Relaxed structures from a DFT study of SiCl2CH3 adsorbed on Ni/Si-terminated NiSi(111)

They can include metastable forms and reference structures, such as a clean host or a free molecule. Learned potentials proposed many of the starting structures, and made any amorphous part.

A slab (CCl2H3Ni42Si49), relaxed in rev-vdW-DF2 with the first 51 atoms held:
97
Lattice="12.2077 0 0 -3.6401 9.4845 0 0 0 25" pbc="T T F"
Si 10.925 0.632 6
Si 5.643 3.794 6
Si 0.36 6.955 6
Ni 10.224 2.833 6.214
Ni 4.942 5.995 6.214
Ni -0.341 9.156 6.214
Si 5.426 0.475 6.349
Si 0.144 3.637 6.349
Si 7.069 6.798 6.349
Si 1.746 1.488 6.425
Si 8.671 4.65 6.425
Si 3.389 7.811 6.425
Ni 3.874 2.291 6.56
Ni -1.409 5.453 6.56
Ni 5.516 8.614 6.56
Si 8.455 1.331 6.774
Si 3.172 4.492 6.774
Si -2.11 7.654 6.774
Ni 6.365 2.25 7.511
Ni 1.083 5.412 7.511
Ni 8.008 8.573 7.511
Ni -0.119 1.743 7.78
Ni 6.806 4.905 7.78
Ni 1.523 8.066 7.78
Si 9.998 2.662 8.517
Si 4.716 5.824 8.517
Si -0.567 8.985 8.517
Ni 2.372 1.702 8.731
Ni 9.297 4.863 8.731
Ni 4.015 8.025 8.731
Si 6.102 0.357 8.942
Si 4.499 2.505 8.866
Si 0.82 3.518 8.942
Si -0.783 5.667 8.866
Si 7.745 6.68 8.942
Si 6.142 8.828 8.866
Ni 8.229 1.16 9.077
Ni 2.947 4.321 9.077
Ni -2.336 7.483 9.077
Si 0.603 0.2 9.291
Si 7.528 3.361 9.291
Si 2.246 6.522 9.291
Ni 10.721 1.119 10.028
Ni 5.438 4.28 10.028
Ni 0.156 7.441 10.028
Ni 4.236 0.612 10.296
Ni -1.046 3.773 10.296
Ni 5.879 6.934 10.296
Si 2.147 1.531 11.033
Si 9.072 4.692 11.033
Si 3.789 7.854 11.033
Ni 1.438 3.716 11.23
Ni 8.365 6.882 11.229
Ni 6.708 0.563 11.256
Si 8.855 1.34 11.417
Si 3.574 4.518 11.406
Si -1.703 7.673 11.423
Si 5.167 2.38 11.461
Si -0.114 5.528 11.485
Si 6.808 8.69 11.503
Ni 0.383 0.007 11.576
Ni 7.304 3.169 11.579
Ni 2.021 6.335 11.578
Si -0.322 2.224 11.799
Si 6.608 5.39 11.794
Si 1.318 8.543 11.771
Ni 9.763 3.135 12.543
Ni 4.487 6.304 12.543
Ni -0.814 9.463 12.603
Ni 3.283 2.629 12.821
Ni -2.001 5.766 12.854
Ni 4.911 8.944 12.87
Si 1.279 3.433 13.642
Si 8.199 6.625 13.636
Si 6.507 0.291 13.655
Ni 5.719 2.532 13.68
Ni 0.45 5.672 13.709
Ni 7.357 8.855 13.731
Si 0.917 0.077 13.944
Si 7.85 3.202 13.937
Si 2.584 6.349 13.941
Ni 1.144 8.164 13.945
Si 9.484 1.245 14.035
Ni -0.52 1.875 13.992
Si 4.221 4.388 14.018
Ni 6.428 5.03 13.985
Si -1.064 7.537 14.005
Si -1.082 4.074 14.234
Si 5.836 7.233 14.245
Si 4.144 0.957 14.26
Si 3.801 1.122 16.586
Cl 2.969 2.99 17.015
H 6.092 1.722 17.258
Cl -1.208 9.192 17.273
H 2.181 9.441 17.38
C 5.375 0.946 17.566
H 5.172 1.051 18.641

A slab (CCl2H3Ni42Si49), relaxed in rev-vdW-DF2 with the first 51 atoms held:
97
Lattice="12.2077 0 0 -3.6401 9.4845 0 0 0 25" pbc="T T F"
Si 10.925 0.632 6
Si 5.643 3.794 6
Si 0.36 6.955 6
Ni 10.224 2.833 6.214
Ni 4.942 5.995 6.214
Ni -0.341 9.156 6.214
Si 5.426 0.475 6.349
Si 0.144 3.637 6.349
Si 7.069 6.798 6.349
Si 1.746 1.488 6.425
Si 8.671 4.65 6.425
Si 3.389 7.811 6.425
Ni 3.874 2.291 6.56
Ni -1.409 5.453 6.56
Ni 5.516 8.614 6.56
Si 8.455 1.331 6.774
Si 3.172 4.492 6.774
Si -2.11 7.654 6.774
Ni 6.365 2.25 7.511
Ni 1.083 5.412 7.511
Ni 8.008 8.573 7.511
Ni -0.119 1.743 7.78
Ni 6.806 4.905 7.78
Ni 1.523 8.066 7.78
Si 9.998 2.662 8.517
Si 4.716 5.824 8.517
Si -0.567 8.985 8.517
Ni 2.372 1.702 8.731
Ni 9.297 4.863 8.731
Ni 4.015 8.025 8.731
Si 6.102 0.357 8.942
Si 4.499 2.505 8.866
Si 0.82 3.518 8.942
Si -0.783 5.667 8.866
Si 7.745 6.68 8.942
Si 6.142 8.828 8.866
Ni 8.229 1.16 9.077
Ni 2.947 4.321 9.077
Ni -2.336 7.483 9.077
Si 0.603 0.2 9.291
Si 7.528 3.361 9.291
Si 2.246 6.522 9.291
Ni 10.721 1.119 10.028
Ni 5.438 4.28 10.028
Ni 0.156 7.441 10.028
Ni 4.236 0.612 10.296
Ni -1.046 3.773 10.296
Ni 5.879 6.934 10.296
Si 2.147 1.531 11.033
Si 9.072 4.692 11.033
Si 3.789 7.854 11.033
Ni 1.438 3.716 11.23
Ni 8.364 6.882 11.229
Ni 6.708 0.562 11.256
Si 8.855 1.34 11.417
Si 3.574 4.518 11.406
Si -1.704 7.673 11.423
Si 5.167 2.38 11.461
Si -0.114 5.528 11.485
Si 6.808 8.69 11.503
Ni 0.383 0.007 11.576
Ni 7.304 3.169 11.579
Ni 2.021 6.335 11.578
Si -0.322 2.224 11.799
Si 6.608 5.39 11.794
Si 1.318 8.543 11.77
Ni 9.763 3.135 12.543
Ni 4.487 6.303 12.543
Ni -0.814 9.463 12.603
Ni 3.283 2.629 12.821
Ni -2.001 5.766 12.854
Ni 4.911 8.944 12.87
Si 1.279 3.433 13.642
Si 8.199 6.625 13.636
Si 6.508 0.291 13.655
Ni 5.719 2.532 13.68
Ni 0.45 5.672 13.709
Ni 7.357 8.855 13.731
Si 0.917 0.077 13.944
Si 7.85 3.202 13.937
Si 2.584 6.349 13.941
Ni 1.144 8.164 13.945
Si 9.484 1.245 14.035
Ni -0.52 1.875 13.992
Si 4.221 4.388 14.018
Ni 6.428 5.03 13.986
Si -1.064 7.537 14.006
Si -1.082 4.074 14.234
Si 5.836 7.234 14.245
Si 4.145 0.957 14.259
Si 3.807 1.118 16.586
Cl 2.976 2.985 17.02
H 6.1 1.719 17.253
Cl -1.198 9.186 17.274
H 2.192 9.437 17.366
C 5.386 0.94 17.559
H 5.186 1.038 18.636

A slab (CCl2H3Ni42Si49), relaxed in rev-vdW-DF2 with the first 51 atoms held:
97
Lattice="12.2077 0 0 -3.6401 9.4845 0 0 0 25" pbc="T T F"
Si 10.925 0.632 6
Si 5.643 3.794 6
Si 0.36 6.955 6
Ni 10.224 2.833 6.214
Ni 4.942 5.995 6.214
Ni -0.341 9.156 6.214
Si 5.426 0.475 6.349
Si 0.144 3.637 6.349
Si 7.069 6.798 6.349
Si 1.746 1.488 6.425
Si 8.671 4.65 6.425
Si 3.389 7.811 6.425
Ni 3.874 2.291 6.56
Ni -1.409 5.453 6.56
Ni 5.516 8.614 6.56
Si 8.455 1.331 6.774
Si 3.172 4.492 6.774
Si -2.11 7.654 6.774
Ni 6.365 2.25 7.511
Ni 1.083 5.412 7.511
Ni 8.008 8.573 7.511
Ni -0.119 1.743 7.78
Ni 6.806 4.905 7.78
Ni 1.523 8.066 7.78
Si 9.998 2.662 8.517
Si 4.716 5.824 8.517
Si -0.567 8.985 8.517
Ni 2.372 1.702 8.731
Ni 9.297 4.863 8.731
Ni 4.015 8.025 8.731
Si 6.102 0.357 8.942
Si 4.499 2.505 8.866
Si 0.82 3.518 8.942
Si -0.783 5.667 8.866
Si 7.745 6.68 8.942
Si 6.142 8.828 8.866
Ni 8.229 1.16 9.077
Ni 2.947 4.321 9.077
Ni -2.336 7.483 9.077
Si 0.603 0.2 9.291
Si 7.528 3.361 9.291
Si 2.246 6.522 9.291
Ni 10.721 1.119 10.028
Ni 5.438 4.28 10.028
Ni 0.156 7.441 10.028
Ni 4.236 0.612 10.296
Ni -1.046 3.773 10.296
Ni 5.879 6.934 10.296
Si 2.147 1.531 11.033
Si 9.072 4.692 11.033
Si 3.789 7.854 11.033
Ni 6.722 0.559 11.228
Ni 8.363 6.877 11.231
Ni 1.426 3.724 11.255
Si 8.861 1.347 11.425
Si 3.573 4.501 11.418
Si -1.709 7.677 11.408
Si 5.166 2.367 11.502
Si -0.115 5.54 11.461
Si 6.811 8.69 11.485
Ni 0.378 0.01 11.577
Ni 7.309 3.169 11.579
Ni 2.022 6.329 11.576
Si -0.32 2.22 11.77
Si 6.602 5.385 11.8
Si 1.327 8.551 11.793
Ni 4.479 6.297 12.545
Ni -0.795 9.464 12.542
Ni 9.76 3.138 12.586
Ni -1.999 5.789 12.823
Ni 3.269 2.62 12.869
Ni 4.925 8.929 12.856
Si 6.556 0.296 13.634
Si 8.204 6.594 13.642
Ni 5.721 2.531 13.727
Si 1.229 3.455 13.661
Ni 0.433 5.693 13.676
Ni 7.377 8.832 13.708
Si 0.943 0.024 13.939
Ni -0.495 1.838 13.943
Si 7.853 3.241 13.943
Si 2.564 6.359 13.938
Si 9.504 1.219 14.009
Si 4.202 4.404 14.036
Ni 6.407 5.034 13.995
Si -1.063 7.548 14.022
Ni 1.144 8.19 13.984
Si 4.197 0.911 14.239
Si 5.844 7.235 14.234
Si -1.14 4.111 14.26
Si -1.501 4.248 16.59
Cl -2.279 6.14 17.02
H 8.589 3.066 17.082
H 10 1.978 17.26
C 9.624 2.995 17.446
Cl 0.395 4.151 17.443
H 9.634 3.187 18.53

A slab (CCl2H3Ni42Si49), relaxed in rev-vdW-DF2 with the first 51 atoms held:
97
Lattice="12.2077 0 0 -3.6401 9.4845 0 0 0 25" pbc="T T F"
Si 10.925 0.632 6
Si 5.643 3.794 6
Si 0.36 6.955 6
Ni 10.224 2.833 6.214
Ni 4.942 5.995 6.214
Ni -0.341 9.156 6.214
Si 5.426 0.475 6.349
Si 0.144 3.637 6.349
Si 7.069 6.798 6.349
Si 1.746 1.488 6.425
Si 8.671 4.65 6.425
Si 3.389 7.811 6.425
Ni 3.874 2.291 6.56
Ni -1.409 5.453 6.56
Ni 5.516 8.614 6.56
Si 8.455 1.331 6.774
Si 3.172 4.492 6.774
Si -2.11 7.654 6.774
Ni 6.365 2.25 7.511
Ni 1.083 5.412 7.511
Ni 8.008 8.573 7.511
Ni -0.119 1.743 7.78
Ni 6.806 4.905 7.78
Ni 1.523 8.066 7.78
Si 9.998 2.662 8.517
Si 4.716 5.824 8.517
Si -0.567 8.985 8.517
Ni 2.372 1.702 8.731
Ni 9.297 4.863 8.731
Ni 4.015 8.025 8.731
Si 6.102 0.357 8.942
Si 4.499 2.505 8.866
Si 0.82 3.518 8.942
Si -0.783 5.667 8.866
Si 7.745 6.68 8.942
Si 6.142 8.828 8.866
Ni 8.229 1.16 9.077
Ni 2.947 4.321 9.077
Ni -2.336 7.483 9.077
Si 0.603 0.2 9.291
Si 7.528 3.361 9.291
Si 2.246 6.522 9.291
Ni 10.721 1.119 10.028
Ni 5.438 4.28 10.028
Ni 0.156 7.441 10.028
Ni 4.236 0.612 10.296
Ni -1.046 3.773 10.296
Ni 5.879 6.934 10.296
Si 2.147 1.531 11.033
Si 9.072 4.692 11.033
Si 3.789 7.854 11.033
Ni 1.439 3.715 11.23
Ni 8.366 6.883 11.228
Ni 6.707 0.563 11.256
Si 8.855 1.339 11.418
Si 3.574 4.516 11.408
Si -1.703 7.676 11.421
Si 5.166 2.379 11.464
Si -0.114 5.529 11.484
Si 6.809 8.691 11.503
Ni 0.383 0.008 11.576
Ni 7.304 3.168 11.578
Ni 2.021 6.333 11.577
Si -0.324 2.223 11.8
Si 6.611 5.39 11.792
Si 1.32 8.543 11.768
Ni 9.762 3.135 12.543
Ni 4.489 6.303 12.541
Ni -0.814 9.464 12.606
Ni 3.283 2.627 12.83
Ni -2 5.766 12.851
Ni 4.911 8.942 12.87
Si 1.27 3.434 13.631
Si 8.203 6.629 13.636
Si 6.512 0.29 13.661
Ni 5.719 2.531 13.68
Ni 0.451 5.671 13.708
Ni 7.358 8.857 13.731
Si 0.917 0.081 13.944
Si 7.851 3.196 13.939
Si 2.585 6.351 13.94
Ni 1.146 8.16 13.937
Si 9.482 1.243 14.037
Ni -0.523 1.876 13.995
Si 4.23 4.396 14.006
Ni 6.436 5.031 13.984
Si -1.063 7.534 14.001
Si -1.086 4.077 14.236
Si 5.838 7.233 14.244
Si 4.152 0.949 14.267
Si 3.794 1.08 16.596
H 2.133 2.896 16.808
H 3.803 3.525 16.973
C 3.127 2.698 17.238
Cl -1.143 9.064 17.246
Cl 5.642 0.722 17.479
H 3.037 2.652 18.333
